Relaxed structures: Fm-3m Al(100) on Pna21 ZnCl2(110)

15 cells of Al(100) on 2 of ZnCl2(110), with [035] along [1-11]; the film is strained by +1.5% and −0.8% in the plane and −0.2% along its normal. The learned potential PET-MAD placed the film on the substrate, for up to three pairs of terminations. DFT then relaxed up to 6 Å on each side of the interface, with the rest of the substrate held and the rest of the film rigid, and the same atoms of each slab alone.

The interface (Al90Cl64Zn32), relaxed in r2SCAN+rVV10:
186
Lattice="6.0558 9.8617 0 -6.0558 9.8617 0 0 0 44.8" pbc="T T F"
Cl 0.958 5.271 6.883
Cl 0.958 15.133 6.883
Cl -2.267 9.799 7.798
Cl 3.789 9.799 7.798
Cl 0.655 1.963 8.314
Cl 0.655 11.825 8.314
Zn 0.223 6.138 8.694
Zn -3.268 11.493 8.75
Zn 2.788 11.493 8.75
Zn 0.223 15.999 8.694
Cl -2.103 6.219 8.779
Cl -2.103 16.081 8.779
Zn -2.928 8.181 9.366
Zn 3.128 8.181 9.366
Cl 0.863 8.257 9.367
Cl 0.863 18.119 9.367
Cl -2.33 12.841 10.208
Cl 3.725 12.841 10.208
Zn -0.032 2.904 10.293
Zn -0.032 12.766 10.293
Cl 0.714 4.959 10.669
Cl 0.714 14.821 10.669
Cl -2.28 9.14 11.348
Cl 3.776 9.14 11.348
Cl 0.689 1.441 11.874
Cl 0.689 11.303 11.874
Cl -2.274 5.75 12.665
Cl -2.274 15.612 12.665
Cl 0.743 7.794 13.117
Zn -3.039 7.853 13.069
Zn 3.016 7.853 13.069
Cl 0.743 17.656 13.117
Cl -2.285 12.126 13.826
Cl 3.771 12.126 13.826
Zn -0.012 2.226 13.892
Zn -0.012 12.087 13.892
Cl 0.743 4.319 14.348
Zn -3.039 14.219 14.282
Cl 0.743 14.18 14.348
Zn 3.016 14.219 14.282
Zn -0.012 8.591 15.105
Cl 3.771 8.65 15.057
Cl -2.284 8.65 15.057
Zn -0.012 18.453 15.105
Cl -5.302 10.694 15.509
Cl 0.754 10.694 15.509
Cl -2.274 5.104 16.288
Cl -2.274 14.966 16.288
Cl 0.754 7.229 16.748
Cl 0.754 17.091 16.748
Cl -2.274 11.501 17.527
Cl 3.781 11.501 17.527
Zn -3.039 13.604 17.931
Zn 3.016 13.604 17.931
Cl 0.743 3.683 17.98
Cl 0.743 13.545 17.98
Cl -2.285 8.015 18.689
Cl 3.771 8.015 18.689
Zn -0.012 7.976 18.755
Zn -0.012 17.838 18.755
Zn -3.039 10.108 19.144
Zn 3.016 10.108 19.144
Cl -5.312 10.069 19.21
Cl 0.743 10.069 19.21
Cl -2.285 4.539 19.919
Cl -2.285 14.401 19.919
Zn -0.012 4.48 19.968
Zn -0.012 14.342 19.968
Cl 0.754 6.583 20.371
Cl 0.754 16.445 20.371
Cl -2.356 10.876 21.171
Cl 3.704 10.874 21.17
Cl 0.745 2.99 21.47
Cl 0.79 12.999 21.622
Cl -2.287 7.473 22.203
Cl 3.906 7.469 22.215
Zn -2.976 9.546 22.919
Zn 3.135 9.512 22.908
Cl 0.941 9.272 23.429
Zn 0.059 3.761 23.47
Cl -5.135 9.215 23.546
Cl -2.198 3.942 23.606
Zn 3.067 6.008 23.695
Cl -2.098 13.809 23.699
Zn 0.169 13.757 23.654
Cl 0.831 5.877 23.797
Zn -2.859 6.079 23.863
Cl 0.955 15.801 24.26
Cl -1.971 10.515 24.69
Cl 4.035 10.551 24.707
Cl 1.073 2.478 24.97
Cl 1.056 12.317 25.196
Zn 0.154 0.275 25.586
Cl -1.682 7.128 25.569
Cl 3.67 7.142 25.625
Zn 0.168 9.862 25.577
Al 1.061 12.624 27.736
Al -0.924 6.641 27.8
Al 3.019 6.671 27.824
Al 1.042 8.74 27.779
Al 5.254 8.803 27.843
Al -0.99 2.807 27.892
Al 1.059 4.74 27.882
Al -3.051 8.755 27.949
Al -4.917 10.74 27.933
Al -1.027 10.688 27.9
Al 3.126 10.675 27.872
Al -2.926 12.682 27.879
Al -0.908 14.572 27.926
Al 3.037 14.563 27.934
Al 1.074 16.586 27.86
Al -0.939 8.668 29.805
Al 3.085 8.671 29.806
Al 1.076 10.665 29.83
Al -0.959 16.604 29.829
Al 1.076 2.799 29.902
Al -0.95 4.752 29.906
Al -2.97 6.735 29.868
Al 1.067 6.722 29.889
Al -4.985 8.703 29.918
Al 5.099 10.685 29.893
Al -0.938 12.642 29.911
Al 3.075 12.625 29.909
Al -2.964 14.611 29.903
Al 1.063 14.622 29.909
Al -2.953 10.693 29.956
Al -0.944 6.739 31.926
Al 3.087 6.742 31.928
Al 1.084 8.705 31.921
Al 5.091 8.686 31.923
Al -0.948 10.645 31.936
Al 3.089 10.65 31.944
Al 1.071 12.636 31.936
Al -0.958 2.778 31.951
Al 1.071 4.753 31.97
Al -2.959 8.678 31.956
Al -4.976 10.666 31.954
Al -2.95 12.647 31.966
Al -0.948 14.63 31.958
Al 3.092 14.62 31.959
Al 1.074 16.584 31.951
Al 1.072 2.778 33.954
Al -0.946 4.75 33.954
Al -2.965 6.723 33.954
Al 1.072 6.723 33.954
Al -4.983 8.695 33.954
Al -0.946 8.695 33.954
Al 3.091 8.695 33.954
Al -2.965 10.667 33.954
Al 1.072 10.667 33.954
Al 5.11 10.667 33.954
Al -0.946 12.64 33.954
Al 3.091 12.64 33.954
Al -2.965 14.612 33.954
Al 1.072 14.612 33.954
Al -0.946 16.584 33.954
Al -0.946 2.777 35.961
Al 1.072 4.75 35.961
Al -0.946 6.722 35.961
Al 3.091 6.722 35.961
Al -2.965 8.694 35.961
Al 1.072 8.694 35.961
Al 5.109 8.694 35.961
Al -4.984 10.667 35.961
Al -0.946 10.667 35.961
Al 3.091 10.667 35.961
Al -2.965 12.639 35.961
Al 1.072 12.639 35.961
Al -0.946 14.612 35.961
Al 3.091 14.612 35.961
Al 1.072 16.584 35.961
Al 1.074 2.776 37.986
Al -0.945 4.748 37.986
Al -2.963 6.721 37.986
Al 1.074 6.721 37.986
Al -4.982 8.693 37.986
Al -0.945 8.693 37.986
Al 3.092 8.693 37.986
Al -2.963 10.665 37.986
Al 1.074 10.665 37.986
Al 5.111 10.665 37.986
Al -0.945 12.638 37.986
Al 3.092 12.638 37.986
Al -2.963 14.61 37.986
Al 1.074 14.61 37.986
Al -0.945 16.582 37.986

The strained slab of Fm-3m Al(100) alone (Al90), relaxed in r2SCAN+rVV10:
90
Lattice="6.0558 9.8617 0 -6.0558 9.8617 0 0 0 24" pbc="T T F"
Al -0.939 2.77 6.887
Al 1.08 4.742 6.887
Al -0.938 6.715 6.887
Al 3.099 6.715 6.887
Al -2.957 8.687 6.887
Al 1.08 8.687 6.887
Al 5.117 8.687 6.887
Al -4.976 10.659 6.887
Al -0.939 10.659 6.887
Al 3.099 10.659 6.887
Al -2.957 12.632 6.887
Al 1.08 12.632 6.887
Al -0.939 14.604 6.887
Al 3.099 14.604 6.887
Al 1.08 16.576 6.887
Al 1.08 2.77 8.925
Al -0.939 4.742 8.925
Al -2.957 6.715 8.925
Al 1.08 6.715 8.925
Al -4.976 8.687 8.925
Al -0.939 8.687 8.925
Al 3.099 8.687 8.925
Al -2.957 10.659 8.925
Al 1.08 10.659 8.925
Al 5.117 10.659 8.925
Al -0.939 12.632 8.925
Al 3.099 12.632 8.925
Al -2.957 14.604 8.925
Al 1.08 14.604 8.925
Al -0.939 16.576 8.925
Al -0.939 2.77 10.992
Al 1.08 4.742 10.992
Al -0.939 6.715 10.992
Al 3.098 6.715 10.992
Al -2.957 8.687 10.992
Al 1.08 8.687 10.992
Al 5.117 8.687 10.992
Al -4.976 10.659 10.992
Al -0.939 10.659 10.992
Al 3.098 10.659 10.992
Al -2.957 12.632 10.992
Al 1.08 12.632 10.992
Al -0.939 14.604 10.992
Al 3.098 14.604 10.992
Al 1.08 16.576 10.992
Al 1.08 2.77 13.008
Al -0.939 4.742 13.008
Al -2.958 6.715 13.008
Al 1.08 6.715 13.008
Al -4.976 8.687 13.008
Al -0.939 8.687 13.008
Al 3.098 8.687 13.008
Al -2.958 10.659 13.008
Al 1.08 10.659 13.008
Al 5.117 10.659 13.008
Al -0.939 12.632 13.008
Al 3.098 12.632 13.008
Al -2.958 14.604 13.008
Al 1.08 14.604 13.008
Al -0.939 16.576 13.008
Al -0.939 2.769 15.015
Al 1.079 4.742 15.015
Al -0.939 6.714 15.015
Al 3.098 6.714 15.015
Al -2.958 8.686 15.015
Al 1.079 8.686 15.015
Al 5.117 8.686 15.015
Al -4.976 10.659 15.015
Al -0.939 10.659 15.015
Al 3.098 10.659 15.015
Al -2.958 12.631 15.015
Al 1.079 12.631 15.015
Al -0.939 14.603 15.015
Al 3.098 14.603 15.015
Al 1.079 16.576 15.015
Al 1.081 2.768 17.04
Al -0.938 4.74 17.04
Al -2.956 6.713 17.04
Al 1.081 6.713 17.04
Al -4.975 8.685 17.04
Al -0.938 8.685 17.04
Al 3.1 8.685 17.04
Al -2.956 10.657 17.04
Al 1.081 10.657 17.04
Al 5.118 10.657 17.04
Al -0.938 12.63 17.04
Al 3.1 12.63 17.04
Al -2.956 14.602 17.04
Al 1.081 14.602 17.04
Al -0.938 16.574 17.04

The interface (Al90Cl64Zn32), relaxed in r2SCAN+rVV10:
186
Lattice="6.0558 9.8617 0 -6.0558 9.8617 0 0 0 44.8" pbc="T T F"
Cl -2.127 3.799 6.57
Cl -2.127 13.661 6.57
Cl -2.314 9.995 7.613
Cl 3.742 9.995 7.613
Zn -2.934 12.245 7.947
Zn 3.122 12.245 7.947
Cl 0.829 2.093 8.092
Cl 0.829 11.955 8.092
Cl -2.364 6.469 8.809
Cl 3.692 6.469 8.809
Cl 0.687 8.465 9.15
Zn -3.074 8.633 9.189
Zn 2.982 8.633 9.189
Cl 0.687 18.327 9.15
Zn -0.28 6.497 9.504
Zn -0.28 16.358 9.504
Zn -0.027 2.758 10.038
Zn -0.027 12.619 10.038
Cl -2.262 12.698 10.145
Cl 3.794 12.698 10.145
Cl 0.828 4.902 10.492
Cl 0.828 14.764 10.492
Cl -2.296 9.195 11.267
Cl 3.76 9.195 11.267
Cl 0.785 1.494 11.762
Cl 0.785 11.355 11.762
Cl -2.274 5.75 12.526
Cl -2.274 15.612 12.526
Zn -3.039 7.853 12.929
Zn 3.016 7.853 12.929
Cl 0.743 7.794 12.978
Cl 0.743 17.656 12.978
Cl -2.285 12.126 13.687
Cl 3.771 12.126 13.687
Zn -0.012 2.226 13.753
Zn -0.012 12.087 13.753
Zn -3.039 14.219 14.142
Zn 3.016 14.219 14.142
Cl 0.743 4.319 14.208
Cl 0.743 14.18 14.208
Cl 3.771 8.65 14.917
Cl -2.284 8.65 14.917
Zn -0.012 8.591 14.966
Zn -0.012 18.453 14.966
Cl -5.302 10.694 15.369
Cl 0.754 10.694 15.369
Cl -2.274 5.104 16.148
Cl -2.274 14.966 16.148
Cl 0.754 7.229 16.609
Cl 0.754 17.091 16.609
Cl -2.274 11.501 17.388
Cl 3.781 11.501 17.388
Cl 0.743 3.683 17.84
Cl 0.743 13.545 17.84
Zn -3.039 13.604 17.791
Zn 3.016 13.604 17.791
Cl -2.285 8.015 18.549
Cl 3.771 8.015 18.549
Zn -0.012 7.976 18.615
Zn -0.012 17.838 18.615
Zn -3.039 10.108 19.004
Zn 3.016 10.108 19.004
Cl -5.312 10.069 19.07
Cl 0.743 10.069 19.07
Cl -2.285 4.539 19.779
Zn -0.012 4.48 19.828
Zn -0.012 14.342 19.828
Cl -2.285 14.401 19.779
Cl 0.754 6.583 20.231
Cl 0.754 16.445 20.231
Cl 3.778 10.873 20.992
Cl -2.288 10.638 21.087
Cl 0.744 3.207 21.524
Cl 0.752 13.008 21.474
Cl 3.869 7.457 22.273
Cl 0.645 9.399 22.49
Cl -5.333 9.461 22.487
Zn 2.878 9.54 22.589
Zn -3.077 9.292 22.799
Zn 2.818 5.764 23.183
Cl -2.332 7.25 23.22
Zn -0.217 3.923 23.483
Cl -2.22 13.708 23.475
Zn 0.116 13.816 23.494
Cl -2.401 3.957 23.674
Cl 0.78 5.947 23.974
Cl 0.718 15.774 24.313
Zn -0.105 0.481 24.376
Zn -0.09 10.162 24.525
Cl 3.696 10.388 24.508
Cl -2.317 10.426 24.677
Cl 0.797 2.474 24.926
Cl 0.789 12.218 24.956
Zn -3.062 5.787 25.254
Cl 1.046 8.741 25.87
Cl 0.438 18.695 25.967
Al -2.349 5.494 27.684
Al 1.702 5.525 28.137
Al 1.726 9.543 28.112
Al 5.705 9.536 28.139
Al 3.722 11.449 28.144
Al -2.326 13.468 28.139
Al -0.292 15.405 28.134
Al -0.324 3.612 28.156
Al -0.417 7.377 28.243
Al 3.713 7.505 28.198
Al -2.331 9.469 28.195
Al -4.311 11.512 28.245
Al -0.356 11.486 28.238
Al 1.679 13.431 28.155
Al -4.269 7.424 28.258
Al 1.698 7.523 30.142
Al 3.722 13.468 30.113
Al -0.325 1.629 30.192
Al 1.713 3.586 30.209
Al -0.314 5.515 30.234
Al -2.33 7.474 30.217
Al -4.359 9.481 30.171
Al -0.311 9.466 30.167
Al 3.714 9.497 30.216
Al -2.331 11.461 30.231
Al 1.709 11.48 30.201
Al -0.32 13.454 30.203
Al -2.337 15.412 30.197
Al 1.699 15.376 30.196
Al -0.314 17.378 30.155
Al -2.336 5.537 32.242
Al 1.711 9.483 32.248
Al 5.732 9.482 32.239
Al -0.302 3.567 32.272
Al 1.695 5.568 32.253
Al -4.365 7.53 32.262
Al -0.309 7.534 32.272
Al 3.72 7.516 32.269
Al -2.334 9.475 32.264
Al -4.354 11.456 32.275
Al -0.313 11.458 32.271
Al 3.72 11.488 32.27
Al -2.339 13.438 32.271
Al 1.685 13.432 32.264
Al -0.307 15.425 32.264
Al -0.316 1.603 34.279
Al 1.703 3.575 34.279
Al -0.316 5.547 34.279
Al -2.334 7.52 34.279
Al 1.703 7.52 34.279
Al -4.353 9.492 34.279
Al -0.316 9.492 34.279
Al 3.721 9.492 34.279
Al -2.334 11.464 34.279
Al 1.703 11.464 34.279
Al -0.316 13.437 34.279
Al 3.721 13.437 34.279
Al -2.334 15.409 34.279
Al 1.703 15.409 34.279
Al -0.316 17.382 34.279
Al -0.316 3.574 36.287
Al -2.335 5.547 36.287
Al 1.703 5.547 36.287
Al -4.353 7.519 36.287
Al -0.316 7.519 36.287
Al 3.721 7.519 36.287
Al -2.335 9.491 36.287
Al 1.703 9.491 36.287
Al 5.74 9.491 36.287
Al -4.353 11.464 36.287
Al -0.316 11.464 36.287
Al 3.721 11.464 36.287
Al -2.335 13.436 36.287
Al 1.703 13.436 36.287
Al -0.316 15.409 36.287
Al -0.314 1.601 38.312
Al 1.704 3.573 38.312
Al -0.314 5.545 38.312
Al -2.333 7.518 38.312
Al 1.704 7.518 38.312
Al -4.351 9.49 38.312
Al -0.314 9.49 38.312
Al 3.723 9.49 38.312
Al -2.333 11.462 38.312
Al 1.704 11.462 38.312
Al -0.314 13.435 38.312
Al 3.723 13.435 38.312
Al -2.333 15.407 38.312
Al 1.704 15.407 38.312
Al -0.314 17.379 38.312
